Relaxed point defects in GeRh3Be2 (P-3m1)

Each is one defect in a periodic cell, named by the atoms that it adds and removes. Nearby atoms may have rearranged, and its site needn't be the most stable one. Unless it was free, the lattice is the bulk crystal's, which may come from another functional.

One interstitial H atom (Be6Ge3HRh9), relaxed in r2SCAN with the lattice free:
19
Lattice="0.0106 0.0054 5.0073 0.031 6.9939 0.0075 -6.0731 3.4701 -0.009" pbc="T T T"
Ge -1.956 3.43 0.073
Ge -3.982 6.913 0.067
Ge -5.989 10.412 0.072
Rh -5.997 5.752 0.916
Rh -1.943 5.757 0.919
Rh -3.971 9.259 0.921
Be -2.097 8.028 1.71
Be -3.956 4.589 1.889
Be -5.997 8.082 1.887
Rh -1.947 3.419 2.572
Rh -3.962 6.926 2.57
Rh -5.99 10.429 2.569
H -0.967 1.457 2.753
Be -1.954 5.727 3.255
Be -3.972 9.265 3.256
Be -5.84 5.865 3.368
Rh -3.971 4.582 4.225
Rh -5.995 8.094 4.222
Rh -1.948 8.096 4.221
